Relaxed structures: amorphous Si59Zr34Ba7 oxide

A learned potential made each cell by melting and quenching, and DFT then relaxed it at 0 K.

A cell of the glass, with its volume free (Ba2O66Si20Zr12), relaxed in r2SCAN+rVV10:
100
Lattice="11.3168 0 0 0 11.3168 0 0 0 11.3168" pbc="T T T"
Si 3.473 5.087 0.096
Zr 4.735 10.351 0.211
O 9.091 0.622 0.486
O 4.941 1.102 0.469
Zr 7.038 1.045 0.617
O 2.362 6.177 0.563
Si 10.008 10.67 0.848
O 7.147 3.163 0.854
O 1.1 8.668 0.919
O 10.133 3.413 0.97
O 3.872 3.859 1.037
O 6.97 5.724 1.327
Si 5.566 6.591 1.315
O 6.069 8.145 1.327
O 3.532 9.211 1.328
O 9.172 9.529 1.636
O 11.292 11.116 1.728
O 6.357 10.568 1.831
Zr 2.002 10.831 1.853
O 2.193 1.493 2.083
Zr 4.046 2.121 2.067
Si 7.163 4.244 2.057
Zr 2.57 7.547 2.087
O 4.358 6.588 2.396
Si 10.064 3.689 2.556
Si 6.291 9.162 2.617
O 6.154 1.706 2.751
O 8.524 4.114 2.911
O 3.854 0.038 2.951
O 10.977 4.95 3.012
O 5.905 4.333 3.06
Si 9.149 8.976 3.158
O 1.916 9.258 3.268
O 10.534 2.386 3.384
O 10.232 7.809 3.421
O 7.597 8.676 3.458
O 1.45 6.752 3.757
O 5.096 9.192 3.751
O 3.722 3.041 4.005
O 8.213 0.915 4.243
Si 0.583 5.45 4.223
O 9.855 10.071 4.17
Si 4.499 10.635 4.246
Si 6.67 1.362 4.261
Zr 0.361 8.867 4.384
Zr 10.161 0.853 4.523
O 1.445 4.153 4.698
O 5.721 0.18 4.864
Zr 5.297 4.174 4.88
O 0.721 10.98 4.866
Si 2.564 3.12 5.149
O 6.447 2.667 5.242
O 3.34 10.58 5.405
O 11.096 5.868 5.59
O 2.09 1.682 5.653
O 5.528 5.987 5.662
Si 1.989 0.066 5.819
O 10.254 1.652 6.327
O 3.464 3.806 6.347
O 0.63 8.268 6.309
Si 11.083 6.975 6.761
O 9.571 7.5 7.03
Si 5.743 6.446 7.191
O 1.596 10.974 7.324
O 7.899 1.689 7.474
O 7.319 6.149 7.565
O 5.382 7.968 7.604
Si 9.472 1.434 7.739
O 5.977 0.044 8.061
O 4.905 5.413 8.142
O 9.763 11.164 8.107
O 5.652 2.771 8.225
O 0.34 6.39 8.182
Si 8.474 7.116 8.157
Zr 3.859 3.54 8.352
Si 6.625 1.464 8.451
Zr 0.225 10.546 8.651
O 7.891 8.397 8.89
Zr 6.206 9.567 8.876
O 9.893 2.392 8.976
Ba 3.117 7.337 8.983
O 3.11 1.81 9.088
O 9.22 6.03 9.163
O 1.063 8.883 9.489
Si 10.815 5.982 9.551
O 0.673 0.802 9.748
O 4.49 9.263 9.849
Ba 7.14 4.42 9.914
O 3.148 4.64 9.881
O 7.099 1.722 9.985
O 11.289 4.553 9.995
Si 2.181 1.284 10.299
O 6.596 10.534 10.627
Zr 10.988 2.719 10.654
O 10.945 7.106 10.7
O 10.532 9.857 10.795
Si 0.275 8.569 10.89
O 1.601 2.551 11.117
O 2.694 11.283 11.146
O 4.879 6.055 11.214

A cell of the glass, with its volume free (Ba3O65Si20Zr11), relaxed in r2SCAN+rVV10:
99
Lattice="11.127 0 0 0 11.127 0 0 0 11.127" pbc="T T T"
O 8.121 0.664 0.095
O 1.814 4.623 0.086
O 2.812 2.212 0.304
Ba 0.066 9.427 0.275
Si 1.443 3.075 0.508
O 4.959 3.885 0.524
Si 3.193 7.459 0.543
Si 4.906 10.902 0.647
Si 6.303 4.773 0.705
O 6.246 10.02 0.675
O 5.259 1.34 0.818
Si 4.227 2.547 1.029
O 7.588 3.829 1.094
Si 7.639 10.733 1.181
O 1.898 7.125 1.362
O 4.484 7.825 1.441
O 8.614 9.45 1.467
O 3.891 10.44 1.84
O 0.817 2.946 1.964
O 6.123 5.737 1.954
O 10.877 0.013 2.176
O 7.272 0.356 2.557
O 9.204 2.535 2.6
O 3.826 2.68 2.589
O 10.547 8.056 2.612
Si 8.058 3.607 2.66
Si 9.143 8.726 2.848
Zr 5.649 7.3 3.03
Zr 10.859 1.587 3.125
O 8.709 5.005 3.201
O 8.009 7.515 3.199
Si 4.244 10.183 3.405
O 1.981 0.818 3.631
O 6.793 3.266 3.644
O 5.592 9.364 3.723
Si 3.387 1.744 3.806
Ba 1.451 7.147 3.809
O 4.513 0.554 4.02
O 2.875 9.587 4.135
O 8.908 9.7 4.108
Si 8.253 6.193 4.193
O 4.224 6.655 4.205
Zr 7.201 0.088 4.476
Si 1.782 10.686 4.719
O 6.736 6.115 4.755
O 9.099 0.947 4.895
O 3.16 2.677 5.049
O 0.366 10.054 5.041
O 0.248 2.15 5.218
Si 6.723 3.113 5.28
O 9.478 6.355 5.267
O 6.474 1.558 5.626
O 8.152 3.564 5.904
O 5.495 3.904 6.024
Zr 4.952 6.022 6.021
Zr 9.63 10.17 6.044
O 2.309 0.24 6.099
O 7.512 9.94 6.059
Zr 9.667 2.36 6.441
Zr 1.755 2.714 6.464
O 10.718 4.216 6.614
Si 10.279 5.761 6.583
O 0.608 6.553 6.581
O 2.455 4.571 6.692
O 3.219 6.974 6.798
O 4.774 10.528 6.865
O 5.892 7.443 7.004
Si 3.407 0.103 7.298
Si 2.019 6.034 7.268
O 9.224 0.561 7.358
O 9.662 8.762 7.482
Zr 6.303 9.409 7.528
O 3.542 1.698 7.641
O 0.624 1.901 7.935
O 9.403 6.156 7.903
Zr 4.99 3.176 8.068
O 5.226 5.253 8.069
O 2.708 10.237 8.405
Si 9.17 7.684 8.597
O 6.539 2.357 8.843
O 9.486 2.716 8.792
O 7.54 7.818 8.827
O 1.782 5.854 8.882
O 7.086 10.541 8.887
Zr 5.796 6.776 9.138
O 4.819 8.613 9.092
Zr 8.136 0.986 9.269
Si 10.835 1.841 9.27
O 3.524 3.85 9.325
Si 3.583 9.538 9.58
O 10.297 0.433 9.77
Si 2.76 5.094 9.969
O 9.924 7.568 9.994
O 4.164 10.816 10.361
O 0.348 2.72 10.483
Ba 9.678 5.006 10.465
O 6.734 5.563 10.486
O 3.776 6.3 10.538
O 2.703 8.671 10.617

A cell of the glass, with its volume free (Ba2O66Si20Zr12), relaxed in r2SCAN+rVV10:
100
Lattice="11.2508 0 0 0 11.2508 0 0 0 11.2508" pbc="T T T"
Ba 6.335 7.309 0.162
Si 1.928 8.552 0.378
Si 6.257 0.965 0.553
O 4.645 0.887 0.672
O 0.22 2.207 0.783
O 4.191 5.961 0.752
O 6.732 2.504 0.895
O 9.252 5.967 0.983
O 0.425 8.591 1.022
Si 10.849 9.975 1.197
O 7.116 10.997 1.198
O 3.048 8.427 1.548
O 9.249 9.812 1.462
O 7.044 5.237 2.127
Si 4.088 1.041 2.214
Si 3.893 5.335 2.228
O 0.367 10.927 2.226
O 4.636 3.938 2.281
O 5.514 9.011 2.285
O 2.283 5.156 2.444
Si 8.381 6.108 2.385
Zr 0.751 1.584 2.523
O 2.738 1.9 2.504
O 7.963 7.651 2.542
Si 3.941 9.261 2.6
O 3.591 10.81 2.629
Zr 7.457 9.56 2.729
Zr 6.495 3.386 2.885
O 5.366 1.541 3.087
O 0.055 3.979 3.122
O 8.594 3.123 3.253
O 4.417 6.376 3.387
O 9.285 5.602 3.611
Si 1.241 5.025 3.663
Si 9.768 4.053 3.827
O 3.536 8.725 4.123
O 0.685 6.477 4.19
O 11.052 1.488 4.315
O 7.342 10.173 4.513
Si 4.399 7.39 4.631
O 5.702 4.066 4.653
O 1.917 0.12 5.02
O 1.936 4.562 5.076
Ba 3.631 2.303 5.156
O 5.765 7.927 5.251
O 10.17 3.949 5.395
Si 0.505 0.746 5.553
O 4.63 11.07 5.712
O 3.5 6.856 5.928
O 7.708 3.584 6.022
Zr 1.433 6.433 6.018
Si 6.265 4.246 6.146
Zr 2.957 10.027 6.219
Zr 6.222 9.958 6.192
O 1.045 8.577 6.256
O 10.916 10.826 6.294
O 1.008 1.89 6.612
Si 9.202 3.449 6.58
O 9.436 1.874 6.881
O 6.257 5.665 6.864
O 5.215 3.33 7.033
O 9.443 8.852 6.975
Si 11.008 9.357 6.987
O 7.368 0.038 7.21
O 4.44 9.041 7.233
O 0.107 6.293 7.49
Zr 5.114 7.156 7.556
O 6.92 8.374 7.623
O 9.384 4.451 7.823
Si 8.355 1.124 7.871
O 2.286 10.857 7.851
Si 1.424 2.482 8.035
O 3.055 2.604 8.04
O 3.558 5.192 8.198
Si 8.444 8.356 8.179
Si 4.236 3.705 8.277
O 7.562 2.449 8.441
O 0.659 3.822 8.416
Si 10.124 5.771 8.362
O 8.954 6.876 8.535
O 0.065 9.396 8.574
O 9.254 0.489 9.07
O 0.98 1.612 9.376
O 4.794 7.051 9.496
Zr 1.11 10.793 9.467
O 5.078 3.633 9.67
O 8.316 9.124 9.653
O 10.419 5.449 9.977
Zr 7.031 3.178 10.135
O 6.912 0.88 10.316
O 7.568 5.19 10.325
Zr 3.197 5.808 10.257
Zr 0.266 3.402 10.448
O 2.019 7.325 10.591
Zr 8.634 10.772 10.676
O 1.93 4.354 10.794
O 9.281 3.45 10.909
Si 9.079 5.064 10.91
O 2.203 9.956 10.859
O 10.715 10.727 10.975

A cell of the glass, with its volume free (Ba3O65Si20Zr11), relaxed in r2SCAN+rVV10:
99
Lattice="11.1214 0 0 0 11.1214 0 0 0 11.1214" pbc="T T T"
O 4.975 1.723 0.007
O 0.311 7.212 0.056
O 3.11 3.448 0.335
O 6.41 10.448 0.322
Si 10.988 8.788 0.394
O 5.427 7.204 0.523
Si 2.408 10.613 0.503
O 1.192 9.575 0.823
O 3.789 9.815 0.753
Si 5.544 5.633 0.965
Si 7.881 4.094 1.115
Zr 10.906 5.121 1.304
Si 0.603 1.658 1.377
O 1.996 0.795 1.459
O 6.97 2.821 1.543
O 7.064 5.436 1.524
O 0.813 3.261 1.579
O 9.991 8.788 1.683
O 9.322 4.079 1.857
O 4.439 5.206 2.053
Zr 2.818 4.1 2.182
O 1.548 5.711 2.167
O 10.858 1.129 2.677
O 10.302 6.442 2.812
Ba 6.675 9.41 2.802
O 8.17 1 2.862
Si 6.827 1.949 2.884
O 5.621 0.896 3.08
Si 10.254 8.033 3.091
Si 9.547 1.261 3.638
O 3.358 2.883 3.658
O 0.569 8.35 3.783
O 5.964 6.921 3.938
O 9.061 8.595 4.053
O 6.568 2.909 4.179
Zr 1.251 6.413 4.184
O 3.18 6.755 4.18
O 1.075 4.356 4.327
O 4.559 9.046 4.331
O 9.534 2.645 4.456
Si 4.617 7.387 4.623
O 9.698 11.106 4.634
Zr 4.712 2.03 4.677
Ba 1.233 10.846 4.84
O 3.766 0.275 4.983
Si 9.197 9.679 5.295
Zr 10.799 3.751 5.49
O 10.489 6.079 5.503
Si 4.164 9.962 5.608
Ba 6.67 5.156 5.796
O 7.682 9.778 5.817
O 4.682 7.272 6.245
O 0.508 2.133 6.308
O 10.447 9.363 6.256
O 4.905 3.165 6.408
O 2.897 9.327 6.398
O 1.557 6.519 6.519
O 5.204 10.246 6.803
Si 0.036 6.134 6.992
O 2.472 3.548 7.187
O 2.494 0.852 7.362
Si 1.63 2.205 7.502
O 10.646 4.632 7.473
Si 4.024 3.797 7.63
O 7.855 0.736 7.666
Zr 3.22 7.114 7.725
Zr 6.98 10.076 7.715
O 4.262 5.369 7.823
O 7.939 6.241 7.788
O 7.676 3.478 8.009
O 8.688 8.803 8.139
Zr 10.746 9.421 8.327
O 10.835 6.969 8.409
O 1.543 9.02 8.434
Zr 3.131 10.355 8.398
O 10.815 0.239 8.579
Si 8.003 2.021 8.652
Si 7.966 7.496 8.854
O 1.023 2.413 8.992
O 4.298 2.991 9.012
O 9.547 2.388 9.126
Zr 8.947 4.835 9.066
O 6.584 8.36 9.114
O 3.966 8.496 9.062
O 2.067 6.248 9.282
O 5.291 10.845 9.279
Si 10.889 1.542 9.508
Si 0.578 6.37 9.774
O 7.235 1.474 9.976
O 8.626 6.695 10.082
O 2.409 11.101 10.087
O 10.892 5.02 10.282
O 10.211 9.329 10.263
Si 5.978 0.612 10.521
Si 4.455 3.201 10.615
Zr 5.162 8.891 10.645
O 8.178 4.061 10.666
O 5.385 4.54 10.849
O 10.938 1.336 11.12

A cell of the glass, with its volume free (Ba2O66Si20Zr12), relaxed in r2SCAN+rVV10:
100
Lattice="11.7025 0 0 0 11.7025 0 0 0 11.7025" pbc="T T T"
Si 6.128 7.189 0.005
O 2.479 0.651 0.343
O 6.876 1.714 0.279
Zr 2.87 2.528 0.426
O 5.847 5.585 0.424
O 10.997 11.103 0.449
Zr 3.066 10.497 0.515
O 0.15 6.348 0.801
O 4.733 3.438 0.899
Si 10.067 0.579 0.973
Si 11.545 9.673 1.024
O 8.572 0.006 1.285
O 5.926 8.051 1.338
O 1.371 9.819 1.419
Si 4.787 4.947 1.544
O 3.437 5.779 1.481
Zr 1.546 5.195 1.617
Si 7.426 1.092 1.671
O 1.822 3.267 1.929
O 4.173 10.55 2.139
O 10.664 9.076 2.223
O 10.607 1.236 2.358
O 6.247 0.438 2.506
O 8.199 2.252 2.593
O 5.526 4.898 2.969
Si 6.109 8.067 2.968
Si 5.351 10.947 3.127
Si 9.607 2.012 3.386
O 6.243 9.618 3.411
O 1.263 5.806 3.492
O 7.405 7.266 3.467
O 4.801 7.315 3.633
O 10.469 3.31 3.92
Zr 11.093 8.823 4.162
Si 4.997 5.798 4.253
O 3.578 5.081 4.613
O 1.244 8.422 4.561
O 4.821 11.508 4.552
O 9.347 1.084 4.709
Si 1.985 5.302 4.834
O 9.816 7.637 5.016
O 10.821 10.61 4.992
Si 11.517 3.103 5.152
O 1.225 3.878 5.171
O 0.119 1.479 5.362
Zr 8.014 6.864 5.359
Si 10.585 0.374 5.516
O 6.004 5.837 5.492
O 4.294 9.245 5.904
Si 4.962 10.705 5.945
O 1.963 6.285 6.135
O 8.629 5.197 6.235
Zr 2.374 8.62 6.158
O 1.91 10.592 6.209
O 6.541 10.637 6.344
O 10.835 3.373 6.609
O 7.328 8.072 6.827
O 4.221 11.626 7.118
O 10.357 0.398 7.156
Si 7.111 9.554 7.438
Si 2.585 11.454 7.375
O 1.964 1.213 7.564
O 0.898 8.291 7.643
Zr 9.684 4.779 7.818
Zr 0.318 2.183 7.933
O 11.265 5.846 7.856
O 8.548 10.181 7.889
Ba 5.616 5.852 8.116
O 3.303 7.802 8.115
Zr 1.498 6.271 8.157
Si 9.751 11.116 8.381
O 6.008 9.57 8.622
O 1.239 3.815 8.662
O 2.471 10.529 8.724
O 3.183 5.251 9.047
O 8.242 5.694 9.014
O 10.973 10.291 8.985
O 9.904 3.057 9.081
O 9.105 0.516 9.427
Ba 5.678 0.758 9.417
Zr 0.921 9.243 9.391
Zr 4.192 9.044 9.53
O 11.622 1.287 9.632
O 6.206 3.445 9.639
Si 2.496 3.957 9.731
Si 10.091 1.727 9.986
O 0.867 7.084 9.966
O 3.361 2.625 10.054
O 5.116 7.526 10.517
Si 8.593 6.008 10.565
O 10.099 6.541 10.575
O 2.485 9.065 10.76
O 4.559 10.637 10.776
O 1.892 4.231 11.244
Si 11.471 7.091 11.163
O 7.639 7.196 11.151
Zr 6.681 3.633 11.415
O 8.377 4.669 11.442
O 11.386 8.733 11.354
O 9.925 1.795 11.589

A cell of the glass, with its volume free (Ba2O64Si20Zr11), relaxed in r2SCAN+rVV10:
97
Lattice="11.0878 0 0 0 11.0878 0 0 0 11.0878" pbc="T T T"
O 0.101 2.076 0.037
Si 2.028 5.537 0.033
O 6.856 9.847 0.036
O 4.184 0.087 0.337
Si 10.505 0.629 0.404
O 6.421 6.261 0.518
O 0.935 4.515 0.67
O 8.924 0.676 0.801
Zr 5.831 8.133 0.818
O 0.806 8.585 0.79
O 7.942 4.087 1.034
O 2.932 6.359 1.083
Si 0.636 3.056 1.27
O 2.099 2.399 1.621
O 0.289 11.074 1.632
O 4.152 9.018 1.893
Si 4.351 10.679 1.895
Si 0.019 9.479 1.975
O 9.548 9.231 2.053
Zr 7.766 10.528 2.071
O 10.673 2.887 2.431
O 7.106 8.591 2.433
O 5.829 11.066 2.407
Zr 2.412 7.661 2.512
Si 7.749 4.069 2.656
O 3.142 0.233 2.784
O 6.131 3.999 2.887
Si 2.631 1.76 3.037
O 8.343 5.515 3.145
O 1.065 6.256 3.127
O 0.986 9.047 3.227
O 3.934 2.608 3.422
O 8.647 0.307 3.588
O 8.418 3.002 3.676
Zr 7.956 7.292 3.769
Zr 10.02 1.655 3.91
Si 4.977 3.685 3.974
O 6.05 6.777 4.004
O 1.433 1.815 4.125
O 3.481 7.543 4.121
O 10.064 7.526 4.177
O 4.138 5.028 4.336
Si 0.11 6.336 4.406
Si 4.617 6.545 4.665
O 11.025 10.929 4.805
O 10.692 4.99 5.169
O 5.668 3.146 5.337
Zr 0.104 9.048 5.336
O 0.886 7.055 5.716
O 8.134 6.842 5.849
O 10.298 2.058 5.92
Zr 1.322 0.933 6.033
Ba 8.052 4.22 6.09
O 4.782 6.779 6.249
O 7.305 9.207 6.172
O 3.132 1.494 6.345
O 5.551 0.15 6.424
O 9.774 8.869 6.676
Si 8.357 8.11 6.811
O 1.45 10 6.754
Zr 4.968 2.058 6.89
Zr 0.328 5.409 7.085
Si 6.257 9.997 7.092
Si 10.341 2.193 7.582
Si 4.35 7.493 7.614
O 2.153 5.207 7.703
O 2.844 8.048 7.657
O 6.76 2.826 7.831
O 10.334 3.795 7.791
O 5.245 8.865 7.759
O 0.748 1.603 7.877
O 4.107 3.593 8.027
O 10.138 6.424 8.141
Si 2.134 9.412 8.15
O 9.195 1.318 8.269
O 8.017 7.783 8.388
O 6.907 10.491 8.518
Si 3.486 4.939 8.586
O 4.448 6.261 8.674
O 3.151 10.476 8.814
O 5.056 1.489 9.13
O 0.97 8.964 9.186
Si 9.066 6.86 9.257
Si 6.327 2.557 9.365
Zr 8.413 0.161 9.717
Ba 2.565 1.833 9.831
Zr 5.056 10.347 9.79
O 8.306 5.609 9.938
O 2.949 4.629 10.123
O 6.166 3.989 10.16
O 1.172 6.592 10.231
O 10.395 10.815 10.172
O 7.326 1.677 10.263
O 9.894 7.788 10.317
Si 0.422 8.022 10.366
O 4.688 8.525 10.357
Si 7.185 4.977 10.972
